Relaxed surfaces of Sc2CTi3N4 (Cmcm)

Miller indices refer to the conventional cell with roughly a = 4.4 Å, b = 21.8 Å, c = 4.4 Å. A slab's termination, or an adsorbate's site, needn't be the most stable one. Unless it was free, the lattice is the bulk crystal's, which may come from another functional.

A (010) slab (2 C, 8 N, 4 Sc and 6 Ti atoms), relaxed in r2SCAN:
20
Lattice="4.3534 0 0 0 4.3511 0 0 0 23.5478" pbc="T T F"
N 1.088 0 7.514
Sc 3.265 0 7.483
Sc 1.088 2.176 7.524
N 3.265 2.176 7.514
Ti 1.088 0 9.675
C 3.265 0 9.673
N 1.088 2.176 9.659
Ti 3.265 2.176 9.675
N 1.088 0 11.774
Ti 3.265 0 11.766
Ti 1.088 2.176 11.782
N 3.265 2.176 11.774
Ti 1.088 0 13.873
N 3.265 0 13.888
C 1.088 2.176 13.875
Ti 3.265 2.176 13.873
N 1.088 0 16.034
Sc 3.265 0 16.024
N 3.265 2.176 16.034
Sc 1.088 2.176 16.065

A (010) slab with H added as an adsorbate (4 C, 1 H, 16 N, 8 Sc and 12 Ti atoms), relaxed in r2SCAN with the first 24 atoms held:
41
Lattice="4.3534 4.3511 0 -4.3534 4.3511 0 0 0 23.5478" pbc="T T F"
Sc -1.088 4.351 6.233
Sc 3.265 4.351 6.233
N -1.088 2.176 6.264
Sc 1.088 2.176 6.274
N -3.265 4.351 6.264
N 1.088 4.351 6.264
N -1.088 6.527 6.264
Sc 1.088 6.527 6.274
Ti -1.088 2.176 8.425
N 1.088 2.176 8.409
Ti -3.265 4.351 8.425
C -1.088 4.351 8.423
Ti 1.088 4.351 8.425
C 3.265 4.351 8.423
Ti -1.088 6.527 8.425
N 1.088 6.527 8.409
N -1.088 2.176 10.524
Ti 1.088 2.176 10.532
N -3.265 4.351 10.524
Ti -1.088 4.351 10.516
N 1.088 4.351 10.524
Ti 3.265 4.351 10.516
N -1.088 6.527 10.524
Ti 1.088 6.527 10.532
Ti -3.265 4.351 12.482
Ti -1.088 2.176 12.634
N -1.1 4.351 12.648
Ti 1.088 4.351 12.58
N 3.277 4.351 12.648
Ti -1.088 6.527 12.634
C 1.088 2.158 12.65
C 1.088 6.544 12.65
N -1.088 2.176 14.784
Sc 1.088 2.209 14.834
Sc -1.056 4.351 14.784
Sc 3.233 4.351 14.784
N -1.088 6.527 14.784
Sc 1.088 6.493 14.834
N 1.088 4.351 14.889
N -3.265 4.351 15.293
H -3.265 4.351 16.327

A (010) slab with H added as an adsorbate (4 C, 1 H, 16 N, 8 Sc and 12 Ti atoms), relaxed in r2SCAN with the first 24 atoms held:
41
Lattice="4.3534 4.3511 0 -4.3534 4.3511 0 0 0 23.5478" pbc="T T F"
Sc -1.088 4.351 6.233
Sc 3.265 4.351 6.233
N -1.088 2.176 6.264
Sc 1.088 2.176 6.274
N -3.265 4.351 6.264
N 1.088 4.351 6.264
N -1.088 6.527 6.264
Sc 1.088 6.527 6.274
Ti -1.088 2.176 8.425
N 1.088 2.176 8.409
Ti -3.265 4.351 8.425
C -1.088 4.351 8.423
Ti 1.088 4.351 8.425
C 3.265 4.351 8.423
Ti -1.088 6.527 8.425
N 1.088 6.527 8.409
N -1.088 2.176 10.524
Ti 1.088 2.176 10.532
N -3.265 4.351 10.524
Ti -1.088 4.351 10.516
N 1.088 4.351 10.524
Ti 3.265 4.351 10.516
N -1.088 6.527 10.524
Ti 1.088 6.527 10.532
C 1.089 2.176 12.633
N -1.088 4.351 12.637
N 3.265 4.351 12.637
C 1.088 6.527 12.633
Ti -1.088 2.201 12.665
Ti -3.24 4.351 12.665
Ti 1.063 4.351 12.665
Ti -1.088 6.502 12.664
N -1.088 2.161 14.716
N -3.279 4.352 14.719
N 1.103 4.352 14.719
N -1.088 6.54 14.72
Sc 3.265 4.351 14.77
Sc 1.088 2.177 14.852
Sc 1.089 6.528 14.852
Sc -1.088 4.352 15.031
H -1.088 4.323 16.935

A (010) slab (4 C, 16 N, 8 Sc and 12 Ti atoms), relaxed in r2SCAN with the first 24 atoms held:
40
Lattice="4.3534 4.3511 0 -4.3534 4.3511 0 0 0 23.5478" pbc="T T F"
Sc -1.088 4.351 6.233
Sc 3.265 4.351 6.233
N -1.088 2.176 6.264
Sc 1.088 2.176 6.274
N -3.265 4.351 6.264
N 1.088 4.351 6.264
N -1.088 6.527 6.264
Sc 1.088 6.527 6.274
Ti -1.088 2.176 8.425
N 1.088 2.176 8.409
Ti -3.265 4.351 8.425
C -1.088 4.351 8.423
Ti 1.088 4.351 8.425
C 3.265 4.351 8.423
Ti -1.088 6.527 8.425
N 1.088 6.527 8.409
N -1.088 2.176 10.524
Ti 1.088 2.176 10.532
N -3.265 4.351 10.524
Ti -1.088 4.351 10.516
N 1.088 4.351 10.524
Ti 3.265 4.351 10.516
N -1.088 6.527 10.524
Ti 1.088 6.527 10.532
Ti -1.088 2.176 12.617
C 1.088 2.176 12.621
Ti -3.265 4.351 12.616
N -1.088 4.351 12.63
Ti 1.088 4.351 12.618
N 3.265 4.351 12.63
Ti -1.088 6.527 12.617
C 1.088 6.526 12.621
N -1.088 2.176 14.781
Sc 1.088 2.175 14.809
N -3.265 4.351 14.779
Sc -1.089 4.351 14.77
N 1.088 4.351 14.777
Sc 3.266 4.351 14.77
N -1.088 6.527 14.781
Sc 1.088 6.527 14.809
